Relaxed surfaces of Ca2SnO4 (Pbam)

Miller indices refer to the conventional cell with roughly a = 5.7 Å, b = 9.7 Å, c = 3.3 Å. A slab's termination, or an adsorbate's site, needn't be the most stable one. Unless it was free, the lattice is the bulk crystal's, which may come from another functional.

A (201) slab (20 Ca, 40 O and 10 Sn atoms), relaxed in PBEsol:
70
Lattice="8.6843 0 0 0 9.6686 0 0 0 25.1714" pbc="T T F"
Ca 4.786 1.957 7.617
Ca 0.444 2.878 7.617
O 7.045 1.968 7.693
O 2.703 2.867 7.693
O 0.799 0.494 8.274
O 5.141 4.34 8.274
O 1.104 5.136 8.372
O 5.446 9.367 8.372
Sn 7.502 0.15 8.518
Sn 3.16 4.684 8.518
O 3.551 6.645 8.779
O 7.893 7.858 8.779
Ca 5.892 6.683 8.853
Ca 1.55 7.82 8.853
Ca 2.179 1.63 9.711
Ca 6.521 3.205 9.711
O 4.506 1.914 9.871
O 0.164 2.92 9.871
Sn 4.98 0.001 10.424
Sn 0.638 4.833 10.424
O 7.081 0.484 10.508
O 2.739 4.35 10.508
O 7.243 5.334 10.498
O 2.901 9.169 10.498
O 1.156 6.744 10.925
O 5.498 7.759 10.925
Ca 3.487 6.618 11.15
Ca 7.83 7.885 11.15
Ca 8.4 1.786 11.879
Ca 4.058 3.048 11.879
O 2.043 1.876 12.024
O 6.385 2.958 12.024
O 4.632 0.471 12.483
O 0.29 4.363 12.483
Sn 2.552 0 12.586
Sn 6.894 4.834 12.586
O 4.814 5.305 12.689
O 0.472 9.198 12.689
O 7.404 6.71 13.147
O 3.061 7.793 13.147
Ca 1.046 6.62 13.292
Ca 5.388 7.882 13.292
Ca 5.959 1.783 14.022
Ca 1.617 3.051 14.022
O 8.291 1.909 14.246
O 3.949 2.925 14.246
O 2.203 0.5 14.673
O 6.546 4.335 14.673
Sn 4.467 4.836 14.747
O 2.366 5.318 14.663
O 6.708 9.185 14.663
Sn 0.124 9.667 14.747
O 4.941 6.748 15.3
O 0.598 7.755 15.3
Ca 7.268 6.464 15.46
Ca 2.926 8.039 15.46
Ca 3.555 1.848 16.318
Ca 7.897 2.986 16.318
O 5.895 1.81 16.392
O 1.553 3.024 16.392
Sn 1.945 4.984 16.654
Sn 6.287 9.519 16.654
O 8.342 0.302 16.8
O 4 4.532 16.8
O 8.647 5.329 16.897
O 4.305 9.174 16.897
O 2.402 6.802 17.478
O 6.744 7.701 17.478
Ca 4.66 6.791 17.555
Ca 0.318 7.712 17.555

A (111) slab (16 Ca, 32 O and 8 Sn atoms), relaxed in PBEsol:
56
Lattice="6.5928 0 0 1.6155 10.0758 0 0 0 24.9825" pbc="T T F"
O 0.9 2.326 7.548
Ca 2.027 7.447 7.823
O 3.736 3.708 7.882
Ca 5.288 2.115 8.01
O 7.756 9.467 7.979
O 6.441 7.007 8.191
Sn 1.835 3.731 8.541
O 3.557 0.656 8.561
Sn 5.915 8.903 8.625
Ca 4.708 5.56 8.716
Ca 1.285 0.517 8.91
O 3.911 8.145 8.935
O 2.315 5.636 9.169
O 6.44 4.203 9.389
O 5.975 1.404 10.183
O 2.054 2.828 10.391
Ca 7.097 6.379 10.474
O 6.136 8.669 10.652
Ca 3.731 1.339 10.815
O 4.822 6.148 10.985
Sn 6.642 3.065 11.141
Sn 4.146 8.06 11.13
O 3.504 9.978 11.211
Ca 3.006 4.805 11.469
O 2.235 7.385 11.725
Ca 7.855 9.753 11.767
O 4.715 3.316 12.032
O 7.342 4.736 12.09
O 4.359 0.551 12.892
O 0.393 1.972 12.95
Ca 5.462 5.611 13.215
O 4.489 7.979 13.257
Ca 2.102 0.482 13.513
Sn 5.059 2.223 13.841
O 3.22 5.386 13.771
Sn 2.577 7.303 13.852
O 1.901 9.215 13.997
Ca 1.377 3.949 14.167
O 7.181 6.694 14.33
Ca 6.22 8.984 14.509
O 3.055 2.459 14.592
O 5.726 3.883 14.8
O 5.261 1.084 15.593
O 4.409 9.727 15.814
O 2.813 7.218 16.048
Ca 3.824 4.771 16.072
Ca 2.015 9.804 16.266
Sn 3.273 1.556 16.442
O 1.551 4.631 16.422
Sn 7.402 6.46 16.357
O 6.876 8.356 16.792
Ca 6.413 3.172 16.973
O 5.561 5.896 17.003
O 1.372 1.579 17.101
Ca 4.697 7.917 17.16
O 4.208 2.962 17.435

A (010) slab (8 Ca, 16 O and 4 Sn atoms), relaxed in PBEsol:
28
Lattice="3.2635 0 0 0 5.7284 0 0 0 33.2827" pbc="T T F"
O 1.632 1.018 7.604
Ca 0 2.355 7.868
O 0 4.375 8.913
Sn 1.632 5.707 9.342
O 0 1.276 9.933
Ca 0 3.273 11.197
O 1.632 4.93 11.234
Ca 0 0.403 12.433
O 1.632 2.071 12.361
O 0 4.171 13.741
Sn 1.632 2.857 14.235
O 0 1.553 14.705
Ca 0 5.325 15.976
O 1.632 3.652 16.105
O 1.632 0.787 17.177
Ca 0 2.46 17.306
O 0 4.417 18.577
Sn 1.632 5.721 19.048
O 0 1.307 19.542
Ca 0 3.267 20.849
O 1.632 4.935 20.922
O 1.632 2.066 22.048
Ca 0 0.408 22.086
O 0 4.141 23.35
Sn 1.632 2.843 23.941
O 0 1.511 24.37
Ca 0 5.219 25.415
O 1.632 3.882 25.678

A (131) slab (20 Ca, 40 O and 10 Sn atoms), relaxed in PBEsol:
70
Lattice="6.5928 0 0 -1.7464 12.8782 0 0 0 26.16" pbc="T T F"
O 5.948 1.212 7.563
Ca 2.111 5.12 7.691
Ca 4.745 3.109 7.794
O -0.11 4.608 7.881
O 2.554 3.035 8.235
O 1.223 6.923 8.682
O 4.002 5.417 9.017
Sn 4.542 12.871 8.993
Sn -0.614 6.201 9.051
O 2.436 9.738 9.458
Ca 0.643 3.233 9.624
O 5.221 7.9 9.745
Ca 3.027 1.475 9.844
Ca 0.287 9.443 9.818
O -1.403 11.158 9.824
O 2.799 12.674 9.934
O 4.955 2.75 10.04
Ca 2.939 7.631 9.999
O 0.799 1.042 10.303
O -0.404 5.172 10.823
Sn 3.168 10.84 10.909
Sn 4.199 4.421 10.955
O 2.287 3.545 11.193
O 0.977 7.909 11.533
Ca 5.468 1.373 11.846
O 3.537 6.106 11.853
O 1.277 10.755 11.923
Ca -0.365 12.352 11.949
Ca 5.333 7.589 12.101
O 3.217 0.909 12.164
O 3.634 9.168 12.152
Ca 1.296 5.73 12.278
O 3.982 11.978 12.415
O 4.505 3.426 12.835
Sn 2.554 2.576 13.08
Sn 1.681 9.015 13.08
O 0.603 1.726 13.325
O -0.621 6.053 13.745
Ca 2.066 12.3 13.882
O 1.891 4.243 13.996
O -0.272 8.862 14.008
Ca 4.621 10.442 14.059
Ca 3.726 5.678 14.211
O 2.085 7.276 14.236
Ca -0.36 3.779 14.313
O -0.175 11.925 14.307
O 2.384 10.121 14.627
O 2.821 1.607 14.967
Sn 0.909 0.731 15.205
Sn 0.194 7.19 15.251
O 3.766 12.859 15.337
O 4.309 4.11 15.857
O 0.153 2.402 16.12
O 0.563 5.356 16.226
Ca 0.423 10.399 16.161
Ca 2.081 3.677 16.316
O 4.765 6.872 16.336
Ca 3.074 8.587 16.342
O 4.734 10.13 16.415
Ca 4.466 1.919 16.536
O 0.926 8.292 16.702
Sn 3.976 11.829 17.109
O -0.64 12.613 17.143
Sn 5.413 5.16 17.167
O 2.139 11.107 17.478
O 2.555 2.117 17.925
O 5.219 0.544 18.279
Ca 0.363 2.043 18.366
Ca 2.997 0.032 18.469
O 5.753 3.94 18.597

A (311) slab (28 Ca, 56 O and 14 Sn atoms), relaxed in PBEsol:
98
Lattice="10.2045 0 0 -3.1312 10.9026 0 0 0 26.7337" pbc="T T F"
O 2.233 0.861 7.559
Ca -1.188 9.596 7.663
O -0.73 7.455 8.175
O 6.691 8.325 8.177
O 4.085 3.187 8.406
Ca 4.477 7.1 8.489
Ca 0.588 5.653 8.593
Sn 3.882 1.131 8.663
Sn 7.736 6.61 8.813
O 1 9.972 8.776
O 8.594 4.797 8.932
O 5.944 5.666 8.927
Ca 0.701 1.411 9.146
O 1.132 3.621 9.227
Ca 6.359 3.455 9.305
O 5.75 1.261 9.442
O 8.749 0.167 9.72
O 2.861 5.949 9.708
O -1.824 10.099 9.789
Ca 3.138 10.06 9.946
Sn 2.991 3.8 10.046
Sn 6.562 9.253 10.125
Ca -0.071 8.554 10.23
O 4.735 8.305 10.32
O 2.974 1.659 10.466
O 7.515 7.396 10.697
Ca -0.506 3.98 10.807
O 0.186 6.286 10.752
O 4.773 3.917 11.091
Ca 5.504 6.089 11.208
O 7.627 2.83 11.333
O 0.196 1.84 11.425
O 1.932 8.546 11.501
Sn 8.6 0.944 11.69
Ca 5.166 1.688 11.661
Sn 1.991 6.411 11.688
Ca 1.824 0.221 11.848
O 2.075 4.313 11.947
O 6.807 0.023 12.014
O 6.44 9.951 12.142
O -0.849 8.919 12.412
Ca -1.385 6.652 12.465
O 3.78 6.514 12.66
Ca 4.345 8.784 12.657
O -0.805 4.46 13.046
O 6.697 5.463 13.026
O 3.975 0.252 13.182
Ca 4.112 4.251 13.32
Ca 0.874 2.884 13.413
Sn 7.595 3.567 13.367
Sn 0.927 9.019 13.367
O 1.011 6.883 13.551
O 8.493 1.672 13.707
O 5.791 2.675 13.687
O 1.206 0.621 14.074
Ca -2.491 9.254 14.076
Ca 6.371 0.483 14.268
O 2.703 9.119 14.321
O 5.619 8.086 14.592
O -1.821 7.112 14.72
O 2.911 2.822 14.787
Ca 3.162 6.914 14.886
Sn 2.995 0.724 15.046
Sn 6.59 6.19 15.043
Ca -0.18 5.447 15.072
O -0.077 9.491 15.232
O 4.79 5.294 15.308
O 7.564 4.305 15.401
Ca 9.686 1.046 15.526
O 0.212 3.218 15.642
Ca 5.492 3.155 15.927
O 4.8 0.848 15.981
O 4.544 10.642 16.037
O 2.012 5.476 16.268
O 7.324 9.733 16.414
Ca 1.926 9.483 16.504
Sn 5.498 8.785 16.609
Sn 1.995 3.335 16.688
Ca -1.284 7.978 16.788
O 3.679 7.939 16.945
O 2.125 1.186 17.026
O 6.442 6.968 17.014
O -0.764 5.874 17.292
Ca 8.832 3.679 17.428
O 3.854 3.514 17.507
Ca 4.285 5.724 17.588
O 9.246 1.469 17.807
O 6.596 2.338 17.802
Sn 7.454 0.525 17.92
O 0.855 8.065 17.958
Ca 4.398 1.482 18.141
Sn 1.104 6.004 18.07
Ca 0.509 0.035 18.245
O 0.901 3.948 18.327
O 5.368 9.712 18.556
O 2.584 10.583 18.559
Ca 3.043 8.441 19.071
O 2.752 6.274 19.175

A (231) slab (24 Ca, 48 O and 12 Sn atoms), relaxed in PBEsol with the first 32 atoms held:
84
Lattice="8.6843 0 0 -1.3258 11.6271 0 0 0 25.7562" pbc="T T F"
Ca 6.5 9.233 10.925
O 0.148 9.029 11.01
O 2.348 0.175 11.086
O 3.067 3.162 11.09
Ca 5.399 3.162 11.311
O 0.459 4.612 11.46
Sn 2.552 5.051 11.647
O 4.645 5.49 11.833
Ca -0.295 6.94 11.982
O 2.038 6.94 12.203
O 2.756 9.926 12.208
O 4.956 1.073 12.284
Ca 7.289 0.868 12.368
Sn 0.663 10.266 12.542
Ca 4.047 8.037 12.715
O 6.38 7.833 12.8
O 0.614 1.966 12.88
O 7.254 10.607 12.876
Ca 2.946 1.966 13.101
O 6.691 3.416 13.251
Sn 0.099 3.855 13.437
O 2.192 4.294 13.623
Ca 5.937 5.744 13.772
O -0.415 5.744 13.993
O 0.303 8.73 13.998
O 1.178 11.504 14.074
Ca 3.51 11.3 14.158
Sn 6.894 9.071 14.332
Ca 1.594 6.841 14.505
O 3.927 6.637 14.59
O 6.846 0.77 14.67
O 4.801 9.411 14.666
O 8.025 5.664 7.51
Ca 1.488 5.74 7.828
O 5.323 7.108 7.986
Sn 7.42 7.386 8.25
O 0.735 7.917 8.385
Ca 4.63 9.211 8.478
O 6.89 9.308 8.603
O 1.344 3.667 8.663
O 0.095 0.545 8.755
Ca 3.533 3.352 8.867
Ca 0.247 10.288 8.971
Sn 6.946 0.926 9.234
O 4.972 1.346 9.227
O 2.619 10.171 9.188
O 5.489 4.322 9.348
Ca 7.838 4.396 9.382
O 2.938 5.821 9.636
Sn 5.001 6.222 9.855
O 7.067 6.632 10.15
Ca 2.134 8.136 10.208
Ca 1.07 2.163 10.441
O 4.492 8.142 10.446
O 7.43 2.344 10.521
O 5.152 11.029 10.474
Sn 3.042 11.42 10.732
Ca 0.48 0.771 14.912
O 4.247 2.311 14.91
Sn 6.34 2.66 15.206
O -0.268 3.108 15.413
Ca 3.477 4.584 15.647
O 5.781 4.519 15.833
O 6.554 7.474 15.779
Ca 1.072 10.192 16.017
O 7.408 10.25 15.988
Sn 4.472 7.923 16.135
O 2.386 8.313 16.202
Ca 7.804 5.494 16.33
O 2.979 11.283 16.4
O 1.423 5.442 16.457
O 1.779 1.074 16.745
Ca 5.188 11.179 16.712
Sn 3.744 1.541 16.756
O 5.849 1.855 17.142
Ca 0.899 3.238 17.452
O 3.354 3.301 17.626
O 3.918 6.42 17.596
Sn 1.998 6.941 17.64
Ca 7.167 8.648 17.647
O 5.076 9.153 17.612
Ca 5.644 3.924 18.104
O 7.755 4.254 18.127
O 0.389 7.767 18.289

A (110) slab (12 Ca, 24 O and 6 Sn atoms), relaxed in PBEsol:
42
Lattice="3.2635 0 0 0 11.2381 0 0 0 28.7144" pbc="T T F"
O 1.632 1.45 7.823
Ca 0 8.145 7.779
O 0 5.764 8.062
Ca 0 2.817 8.273
O 0 10.173 8.643
O 1.632 7.849 9.155
Sn 1.632 0.142 9.321
Sn 1.632 5.785 9.443
O 1.632 3.795 9.711
O 0 1.254 10.277
Ca 0 8.641 10.733
O 0 6.103 10.806
O 1.632 10.235 11.059
Ca 0 3.362 11.346
Ca 0 11.231 12.397
O 1.632 4.347 12.722
O 0 8.469 13.003
Ca 0 5.982 13.164
O 0 2.066 13.469
O 1.632 10.775 14.053
Sn 1.632 3.141 14.357
Sn 1.632 8.76 14.357
O 1.632 6.745 14.662
O 0 4.215 15.245
Ca 0 0.3 15.55
O 0 9.051 15.711
O 1.632 1.934 15.993
Ca 0 6.289 16.317
Ca 0 2.92 17.368
O 1.632 7.285 17.656
O 0 0.179 17.908
Ca 0 8.878 17.982
O 0 5.027 18.437
O 1.632 2.486 19.003
Sn 1.632 0.496 19.271
Sn 1.632 6.139 19.393
O 1.632 9.671 19.56
O 0 7.347 20.071
Ca 0 3.464 20.441
O 0 0.518 20.652
O 1.632 4.831 20.892
Ca 0 9.375 20.936
